Relaxed structures from a DFT study of these cases:
- MoCl5 adsorbed on a full inhibitor layer of butyltrihydroxysilane (bound by Si(nBu)(OH)3 → SiC4H11O3* + ½ H2; 5.6 per nm²) on bare TiN(100)
- the reaction MoCl5 → MoCl4* + Cl* at a full inhibitor layer of butyltrihydroxysilane (bound by Si(nBu)(OH)3 → SiC4H11O3* + ½ H2; 5.6 per nm²) on bare TiN(100)
- the reaction [C4H10O3Si]H* + MoCl5 → [C4H10O3Si]MoCl4* + HCl at a full inhibitor layer of butyltrihydroxysilane (bound by Si(nBu)(OH)3 → SiC4H11O3* + ½ H2; 5.6 per nm²) on bare TiN(100)
- MoCl5 adsorbed on a full inhibitor layer of butyltrihydroxysilane (bound by Si(nBu)(OH)3 → SiC4H11O3* + ½ H2; 5.6 per nm²), less one molecule per cell, on bare TiN(100)
- the reaction MoCl5 → MoCl4* + Cl* at a full inhibitor layer of butyltrihydroxysilane (bound by Si(nBu)(OH)3 → SiC4H11O3* + ½ H2; 5.6 per nm²), less one molecule per cell, on bare TiN(100)
- the reaction [C4H10O3Si]H* + MoCl5 → [C4H10O3Si]MoCl4* + HCl at a full inhibitor layer of butyltrihydroxysilane (bound by Si(nBu)(OH)3 → SiC4H11O3* + ½ H2; 5.6 per nm²), less one molecule per cell, on bare TiN(100)

They can include metastable forms and reference structures, such as a clean host or a free molecule. Learned potentials proposed many of the starting structures, and made any amorphous part.

A slab (C36H99N80O27Si9Ti80), relaxed in r2SCAN+rVV10 with the first 80 atoms held:
331
Lattice="13.3585 0 0 0 13.3585 0 0 0 30" pbc="T T F"
N 0 0 6
N 6.679 0 6
Ti 4.676 0.668 6
Ti 11.355 0.668 6
N 2.672 1.336 6
N 9.351 1.336 6
Ti 0.668 2.004 6
Ti 7.347 2.004 6
N 5.343 2.672 6
N 12.023 2.672 6
Ti 3.34 3.34 6
Ti 10.019 3.34 6
N 1.336 4.008 6
N 8.015 4.008 6
Ti 6.011 4.676 6
Ti 12.691 4.676 6
N 4.008 5.343 6
N 10.687 5.343 6
Ti 2.004 6.011 6
Ti 8.683 6.011 6
N 0 6.679 6
N 6.679 6.679 6
Ti 4.676 7.347 6
Ti 11.355 7.347 6
N 2.672 8.015 6
N 9.351 8.015 6
Ti 0.668 8.683 6
Ti 7.347 8.683 6
N 5.343 9.351 6
N 12.023 9.351 6
Ti 3.34 10.019 6
Ti 10.019 10.019 6
N 1.336 10.687 6
N 8.015 10.687 6
Ti 6.011 11.355 6
Ti 12.691 11.355 6
N 4.008 12.023 6
N 10.687 12.023 6
Ti 2.004 12.691 6
Ti 8.683 12.691 6
Ti 0 0 8.112
Ti 6.679 0 8.112
N 4.676 0.668 8.112
N 11.355 0.668 8.112
Ti 2.672 1.336 8.112
Ti 9.351 1.336 8.112
N 0.668 2.004 8.112
N 7.347 2.004 8.112
Ti 5.343 2.672 8.112
Ti 12.023 2.672 8.112
N 3.34 3.34 8.112
N 10.019 3.34 8.112
Ti 1.336 4.008 8.112
Ti 8.015 4.008 8.112
N 6.011 4.676 8.112
N 12.691 4.676 8.112
Ti 4.008 5.343 8.112
Ti 10.687 5.343 8.112
N 2.004 6.011 8.112
N 8.683 6.011 8.112
Ti 0 6.679 8.112
Ti 6.679 6.679 8.112
N 4.676 7.347 8.112
N 11.355 7.347 8.112
Ti 2.672 8.015 8.112
Ti 9.351 8.015 8.112
N 0.668 8.683 8.112
N 7.347 8.683 8.112
Ti 5.343 9.351 8.112
Ti 12.023 9.351 8.112
N 3.34 10.019 8.112
N 10.019 10.019 8.112
Ti 1.336 10.687 8.112
Ti 8.015 10.687 8.112
N 6.011 11.355 8.112
N 12.691 11.355 8.112
Ti 4.008 12.023 8.112
Ti 10.687 12.023 8.112
N 2.004 12.691 8.112
N 8.683 12.691 8.112
N 0.004 0 10.238
Ti 4.686 0.676 10.25
Ti 11.367 0.687 10.208
N 9.351 1.334 10.231
Ti 0.673 2.005 10.245
Ti 7.346 2.006 10.225
Ti 3.341 3.339 10.232
Ti 10.012 3.34 10.236
Ti 6.01 4.681 10.242
Ti 12.693 4.66 10.228
N 10.689 5.338 10.243
Ti 1.998 6.014 10.243
Ti 8.685 6.008 10.217
N 6.678 6.679 10.249
Ti 4.67 7.346 10.22
Ti 11.369 7.339 10.222
N 9.357 8.006 10.237
Ti 0.669 8.679 10.226
Ti 7.339 8.679 10.212
N 12.026 9.35 10.236
Ti 3.326 10.031 10.238
Ti 10.017 9.996 10.209
Ti 12.72 11.348 10.226
Ti 6.012 11.358 10.224
N 10.686 12.02 10.23
Ti 2.013 12.698 10.229
Ti 8.655 12.698 10.222
N 6.676 0.003 10.264
N 2.677 1.338 10.275
N 5.345 2.677 10.255
N 12.022 2.672 10.268
N 1.338 4.007 10.25
N 8.013 4.009 10.265
N 4.005 5.346 10.269
N 0.002 6.674 10.268
N 2.67 8.018 10.25
N 5.334 9.356 10.252
N 1.34 10.689 10.268
N 8.016 10.683 10.255
N 4.011 12.029 10.254
N 7.347 8.683 12.241
Ti 10.676 12.015 12.195
Ti 13.355 -0.001 12.31
N 11.35 0.634 12.28
N 4.686 0.69 12.345
Ti 9.353 1.323 12.286
N 0.659 2.009 12.339
N 7.359 1.999 12.286
Ti 5.347 2.684 12.341
N 3.347 3.334 12.292
N 10.004 3.336 12.332
Ti 1.33 4.006 12.334
N 6.008 4.71 12.332
N 12.692 4.651 12.292
Ti 10.685 5.324 12.322
N 1.991 6.027 12.328
N 8.689 6.006 12.285
Ti 6.692 6.715 12.327
N 4.678 7.349 12.286
N 11.356 7.347 12.306
Ti 2.66 8.025 12.334
Ti 9.404 8.009 12.348
N 0.668 8.676 12.298
Ti 12.022 9.361 12.309
N 3.322 10.044 12.325
N 10.022 10.033 12.307
Ti 8.011 10.65 12.308
N 6.035 11.348 12.286
N 12.668 11.366 12.321
Ti 4.033 12.046 12.342
N 2.014 12.683 12.295
N 8.698 12.666 12.331
Ti 6.725 0 12.449
Ti 2.675 1.335 12.446
Ti 12.005 2.647 12.43
Ti 8.019 4.023 12.421
Ti 4.014 5.364 12.43
Ti 13.348 6.68 12.431
Ti 5.303 9.36 12.387
Ti 1.328 10.703 12.426
O 9.347 8.056 14.299
O 5.183 9.395 14.339
O 0.148 0.044 14.428
O 6.76 0.006 14.397
O 2.537 1.212 14.418
O 11.779 2.426 14.399
O 7.882 3.989 14.395
O 1.51 4.084 14.435
O 3.856 5.326 14.393
O 10.838 5.35 14.429
O 13.18 6.584 14.408
O 6.884 7.181 14.438
O 2.863 8.136 14.446
O 12.119 9.39 14.421
O 1.093 10.685 14.434
O 4.373 12.136 14.443
O 9.439 1.169 14.452
O 5.492 2.891 14.464
O 7.619 9.92 14.673
H 6.626 10.004 14.657
H 8.579 0.822 14.767
H 10.459 4.568 14.942
H 12.946 12.745 14.914
H 5.157 2.095 15.003
H 1.102 3.321 14.971
H 2.463 7.378 14.997
Si 7.95 8.322 15.04
H 11.74 8.607 14.959
H 3.892 11.432 14.997
H 6.608 6.433 15.055
H 12.978 2.321 15.24
H 8.98 3.678 15.214
H 5.075 5.319 15.217
H 0.983 6.422 15.248
H 10.322 7.71 15.234
H 2.317 10.503 15.245
H 3.782 1.009 15.267
Si 2.613 4.925 15.343
Si 3.973 9.004 15.319
Si 13.204 10.227 15.334
Si 5.508 12.972 15.329
Si 1.272 0.853 15.353
Si 10.534 2.066 15.362
Si 6.599 3.751 15.353
Si 11.93 6.187 15.356
O 5.947 5.206 15.742
O 4.66 0.959 15.78
O 0.495 2.243 15.771
O 9.819 3.466 15.786
O 1.848 6.309 15.796
O 11.169 7.563 15.818
O 3.19 10.385 15.766
H 11.36 11.431 15.796
O 12.31 11.584 15.772
H 11.486 0.207 16.639
H 7.404 1.837 16.611
H 3.396 2.987 16.59
H 5 7.203 16.612
H 0.696 8.336 16.588
H 6.376 11.062 16.561
H 2.146 12.311 16.602
H 12.578 4.219 16.664
C 11.073 1.187 16.894
C 7.083 2.847 16.904
C 3.117 4.01 16.869
C 12.358 5.266 16.9
C 8.126 8.027 16.864
C 4.564 8.176 16.862
C 0.383 9.349 16.87
C 6.066 12.072 16.852
C 1.805 13.314 16.881
H 8.761 7.136 16.965
H 2.72 0.471 17.203
H 4.049 4.477 17.208
H 5.412 8.8 17.18
H 9.736 9.426 17.232
H 1.311 9.845 17.18
H 7.002 12.564 17.158
H 11.932 1.759 17.267
H 7.999 3.337 17.253
H 13.294 5.677 17.29
H 7.168 7.75 17.311
H 8.141 10.089 17.523
H 10.316 5.006 17.59
C 8.749 9.186 17.646
H 9.178 0.477 17.701
H 1.179 3.533 17.722
H 5.181 2.266 17.778
H 2.724 7.461 17.759
H 11.862 8.793 17.808
H 4.196 11.477 17.764
H 13.292 12.709 17.804
C 10.055 1.051 18.028
C 2.123 3.984 18.037
C 11.276 5.352 17.985
C 5.113 12.004 18.048
C 6.113 2.744 18.085
C 3.614 8.026 18.052
C 12.803 9.282 18.079
C 0.856 13.229 18.079
H 9.68 2.042 18.302
H 1.889 5.012 18.34
H 11.134 6.401 18.271
H 4.805 13.017 18.335
H 0.558 0.88 18.387
H 5.852 3.751 18.431
H 3.26 9.014 18.368
H 12.552 10.298 18.407
H 7.003 0.959 18.869
H 2.925 2.2 18.918
H 11.817 3.497 18.923
H 4.657 6.349 18.89
H 0.369 7.52 18.875
H 6.103 10.319 18.94
H 1.812 11.508 18.93
H 10.962 12.717 18.991
C 8.892 8.881 19.132
C 6.722 1.953 19.238
C 2.663 3.217 19.237
C 11.622 4.534 19.223
C 4.288 7.325 19.228
C 0.096 8.522 19.231
C 5.743 11.308 19.25
C 10.662 0.38 19.256
H 9.537 8.004 19.256
C 1.503 12.509 19.257
H 11.589 0.903 19.519
H 7.658 2.43 19.546
H 5.176 7.897 19.527
H 7.911 8.592 19.53
H 1.042 9.013 19.488
H 10.423 10.356 19.544
H 2.428 13.031 19.529
H 3.599 3.677 19.569
H 6.634 11.868 19.559
H 12.561 4.905 19.65
H 8.778 10.924 19.827
H 9.585 4.173 19.866
C 9.44 10.06 19.919
H 0.743 2.676 20.092
H 2.479 6.565 20.15
H 3.908 10.584 20.149
H 4.87 1.307 20.168
H 11.644 7.898 20.249
H 13.034 11.859 20.231
H 8.784 13.228 20.221
C 10.521 4.567 20.273
C 5.804 1.805 20.442
C 1.681 3.15 20.398
C 3.366 7.141 20.426
C 4.794 11.159 20.431
C 9.734 0.354 20.461
C 12.586 8.404 20.473
C 0.597 12.396 20.474
H 10.326 5.591 20.606
H 0.313 0.025 20.845
H 9.507 1.368 20.8
H 1.436 4.15 20.765
H 3.024 8.105 20.811
H 4.454 12.134 20.789
H 5.543 2.779 20.863
H 12.343 9.388 20.881
H 9.547 9.831 20.981
H 6.277 1.216 21.231
H 2.088 2.578 21.235
H 10.78 3.975 21.153
H 3.866 6.615 21.241
H 13.091 7.834 21.256
H 5.273 10.645 21.267
H 1.088 11.861 21.29
H 10.181 13.17 21.297

A slab (C36H99N80O27Si9Ti80), relaxed in r2SCAN+rVV10 with the first 80 atoms held:
331
Lattice="13.3585 0 0 0 13.3585 0 0 0 30" pbc="T T F"
N 0 0 6
N 6.679 0 6
Ti 4.676 0.668 6
Ti 11.355 0.668 6
N 2.672 1.336 6
N 9.351 1.336 6
Ti 0.668 2.004 6
Ti 7.347 2.004 6
N 5.343 2.672 6
N 12.023 2.672 6
Ti 3.34 3.34 6
Ti 10.019 3.34 6
N 1.336 4.008 6
N 8.015 4.008 6
Ti 6.011 4.676 6
Ti 12.691 4.676 6
N 4.008 5.343 6
N 10.687 5.343 6
Ti 2.004 6.011 6
Ti 8.683 6.011 6
N 0 6.679 6
N 6.679 6.679 6
Ti 4.676 7.347 6
Ti 11.355 7.347 6
N 2.672 8.015 6
N 9.351 8.015 6
Ti 0.668 8.683 6
Ti 7.347 8.683 6
N 5.343 9.351 6
N 12.023 9.351 6
Ti 3.34 10.019 6
Ti 10.019 10.019 6
N 1.336 10.687 6
N 8.015 10.687 6
Ti 6.011 11.355 6
Ti 12.691 11.355 6
N 4.008 12.023 6
N 10.687 12.023 6
Ti 2.004 12.691 6
Ti 8.683 12.691 6
Ti 0 0 8.112
Ti 6.679 0 8.112
N 4.676 0.668 8.112
N 11.355 0.668 8.112
Ti 2.672 1.336 8.112
Ti 9.351 1.336 8.112
N 0.668 2.004 8.112
N 7.347 2.004 8.112
Ti 5.343 2.672 8.112
Ti 12.023 2.672 8.112
N 3.34 3.34 8.112
N 10.019 3.34 8.112
Ti 1.336 4.008 8.112
Ti 8.015 4.008 8.112
N 6.011 4.676 8.112
N 12.691 4.676 8.112
Ti 4.008 5.343 8.112
Ti 10.687 5.343 8.112
N 2.004 6.011 8.112
N 8.683 6.011 8.112
Ti 0 6.679 8.112
Ti 6.679 6.679 8.112
N 4.676 7.347 8.112
N 11.355 7.347 8.112
Ti 2.672 8.015 8.112
Ti 9.351 8.015 8.112
N 0.668 8.683 8.112
N 7.347 8.683 8.112
Ti 5.343 9.351 8.112
Ti 12.023 9.351 8.112
N 3.34 10.019 8.112
N 10.019 10.019 8.112
Ti 1.336 10.687 8.112
Ti 8.015 10.687 8.112
N 6.011 11.355 8.112
N 12.691 11.355 8.112
Ti 4.008 12.023 8.112
Ti 10.687 12.023 8.112
N 2.004 12.691 8.112
N 8.683 12.691 8.112
N 0.007 0 10.234
Ti 4.682 0.673 10.245
Ti 11.371 0.689 10.204
N 9.353 1.339 10.221
Ti 0.674 2.007 10.243
Ti 7.342 2.006 10.216
N 5.343 2.678 10.249
Ti 3.338 3.336 10.23
Ti 10.013 3.34 10.235
Ti 6.007 4.687 10.246
Ti 12.693 4.662 10.229
N 10.688 5.34 10.243
Ti 2.003 6.014 10.245
Ti 8.684 6.015 10.222
Ti 11.359 7.341 10.234
Ti 4.674 7.35 10.226
Ti 0.667 8.68 10.229
Ti 7.334 8.667 10.22
N 12.029 9.348 10.234
Ti 3.332 10.025 10.246
Ti 10.03 9.985 10.203
N 8.017 10.685 10.229
Ti 12.722 11.347 10.223
Ti 5.995 11.358 10.212
N 10.69 12.02 10.225
Ti 2.016 12.695 10.231
Ti 8.662 12.714 10.206
N 6.675 0.003 10.256
N 2.676 1.336 10.276
N 12.023 2.673 10.269
N 1.338 4.008 10.253
N 8.012 4.011 10.264
N 4.005 5.345 10.271
N 0 6.675 10.27
N 6.677 6.677 10.251
N 2.671 8.018 10.252
N 9.35 8.009 10.255
N 5.339 9.354 10.262
N 1.344 10.688 10.272
N 4.008 12.027 10.255
Ti 8.023 10.687 12.205
Ti 10.685 12.016 12.187
Ti 0 0.004 12.306
N 11.351 0.634 12.275
N 4.683 0.683 12.342
Ti 9.351 1.318 12.272
N 0.66 2.01 12.339
N 7.357 1.994 12.271
Ti 5.343 2.674 12.332
N 3.344 3.329 12.293
N 10.005 3.335 12.329
Ti 1.329 4.002 12.342
N 12.692 4.65 12.291
N 6.003 4.697 12.339
Ti 10.682 5.331 12.319
N 1.992 6.024 12.334
N 8.685 6 12.284
Ti 6.684 6.698 12.344
N 4.681 7.347 12.288
N 11.345 7.35 12.319
Ti 2.669 8.031 12.338
N 0.672 8.677 12.297
N 7.345 8.71 12.306
Ti 12.015 9.355 12.311
N 3.33 10.041 12.333
N 10.014 10.035 12.317
N 6.044 11.349 12.279
N 12.672 11.367 12.316
Ti 4.034 12.035 12.347
N 2.017 12.682 12.299
N 8.7 12.669 12.313
Ti 6.718 0.003 12.437
Ti 12.003 2.646 12.436
Ti 8.016 4.012 12.411
Ti 4.007 5.353 12.433
Ti 0 6.678 12.427
Ti 9.361 8.026 12.408
Ti 5.35 9.363 12.44
Ti 1.324 10.705 12.437
Ti 2.675 1.333 12.453
O 9.238 7.975 14.35
O 6.752 0.003 14.382
O 0.146 0.071 14.403
O 2.531 1.223 14.433
O 9.419 1.169 14.408
O 11.776 2.406 14.414
O 5.492 2.779 14.439
O 7.869 3.929 14.389
O 3.849 5.292 14.406
O 10.852 5.328 14.414
O 13.202 6.566 14.398
O 2.857 8.122 14.439
O 5.201 9.354 14.366
O 12.136 9.402 14.386
O 1.102 10.706 14.449
O 1.51 4.072 14.458
O 6.847 6.91 14.453
O 4.389 12.094 14.451
H 8.569 0.8 14.723
H 10.478 4.542 14.922
H 11.759 8.598 14.924
H 12.923 12.781 14.88
H 5.123 1.999 14.982
H 1.093 3.318 14.996
H 6.491 6.129 14.995
H 2.452 7.366 14.989
H 3.905 11.396 15.004
H 10.32 7.717 15.145
H 8.979 3.653 15.196
H 5.018 5.138 15.218
H 6.555 9.436 15.204
H 3.763 0.949 15.309
Si 10.515 2.034 15.346
H 12.972 2.326 15.299
Si 6.604 3.607 15.344
Si 11.941 6.182 15.332
H 0.982 6.423 15.261
Si 7.963 7.782 15.337
Si 3.972 8.965 15.334
Si 13.19 10.255 15.318
H 2.322 10.481 15.29
Si 5.524 12.935 15.337
Si 1.262 0.858 15.358
Si 2.604 4.921 15.372
O 11.193 7.587 15.713
O 7.382 9.248 15.721
O 12.291 11.622 15.71
O 4.639 0.894 15.813
O 0.487 2.239 15.822
O 9.82 3.448 15.769
O 5.888 5.016 15.765
O 1.843 6.31 15.813
O 3.194 10.344 15.797
H 11.347 11.476 15.827
H 8.874 5.859 16.491
H 7.511 1.706 16.575
H 4.853 7.075 16.604
H 6.665 11.161 16.573
H 11.698 0.341 16.674
H 3.402 3.033 16.746
H 0.917 8.554 16.707
H 2.372 12.455 16.665
H 13.099 4.554 16.791
C 8.512 6.836 16.844
C 10.875 1.035 16.867
C 7.153 2.702 16.872
C 3.148 4.082 16.934
C 12.259 5.246 16.896
C 4.54 8.093 16.86
C 0.153 9.32 16.881
C 6.18 12.102 16.851
C 1.613 13.217 16.874
H 9.993 0.401 17.049
H 11.371 4.613 17.013
H 5.467 8.608 17.144
H 12.584 8.764 17.056
H 0.686 12.66 17.055
H 8.057 3.234 17.191
H 4.105 4.562 17.174
H 9.412 7.355 17.19
H 7.008 12.757 17.166
H 4.395 11.26 17.742
H 5.359 1.964 17.842
H 6.682 6.104 17.755
H 2.702 7.486 17.834
H 12.07 2.45 17.989
H 1.354 3.578 18.042
C 7.592 6.634 18.047
C 5.241 11.891 18.038
H 2.951 1.074 18.07
C 11.176 1.834 18.138
C 6.235 2.57 18.086
C 3.602 8.065 18.069
H 1.477 10.54 18.085
C 1.964 0.609 18.165
C 2.24 4.208 18.164
C 12.404 6.087 18.169
H 0.015 6.594 18.178
H 11.647 6.879 18.176
C 0.472 10.115 18.15
H 13.143 10.965 18.238
H 1.25 1.425 18.328
H 10.353 2.532 18.339
H 1.874 5.238 18.251
H 3.262 9.082 18.301
H 4.809 12.851 18.345
H 5.858 3.558 18.374
H 7.273 7.608 18.435
H 8.633 4.893 18.755
H 7.443 1.013 18.949
H 6.388 10.296 18.9
H 4.659 6.468 19.028
H 12.224 0.255 19.145
C 8.289 5.854 19.159
C 5.95 11.247 19.226
H 2.675 12.234 19.209
C 11.383 0.932 19.349
C 6.973 1.951 19.272
H 3.386 2.822 19.341
C 4.284 7.463 19.292
H 1.019 8.396 19.309
H 13.001 4.455 19.425
H 11.275 4.741 19.398
C 12.247 5.247 19.43
H 12.695 8.843 19.45
C 0.35 9.256 19.404
H 0.968 12.535 19.398
C 1.941 13.031 19.368
H 10.501 0.292 19.474
C 2.967 3.826 19.451
H 9.197 6.391 19.459
H 5.172 8.059 19.536
H 6.792 11.882 19.527
H 7.795 2.614 19.567
H 3.826 4.495 19.583
H 6.508 5.051 20.103
H 4.184 10.38 20.136
H 5.27 0.984 20.183
H 2.477 6.796 20.275
C 7.404 5.616 20.375
C 5.029 11.015 20.416
C 6.063 1.682 20.461
H 12.522 2.349 20.527
C 3.379 7.366 20.509
C 11.639 1.714 20.629
H 1.228 3.211 20.585
C 2.188 0.344 20.709
H 3.131 0.895 20.722
C 2.085 3.879 20.688
C 12.358 6.057 20.713
C 0.657 10.001 20.694
H 1.671 10.409 20.686
H 5.586 2.601 20.809
H 7.074 6.562 20.811
H 13.319 6.575 20.773
H 11.576 6.819 20.767
H 13.328 10.837 20.843
H 4.622 11.959 20.79
H 1.391 1.051 20.945
H 10.796 2.37 20.86
H 1.696 4.883 20.861
H 3.064 8.354 20.851
H 7.928 5.054 21.152
H 5.55 10.527 21.242
H 6.607 1.247 21.301
H 3.879 6.866 21.343
H 11.797 1.054 21.484
H 2.223 12.965 21.515
H 2.633 3.575 21.583
H 12.266 5.421 21.597
H 0.57 9.341 21.561
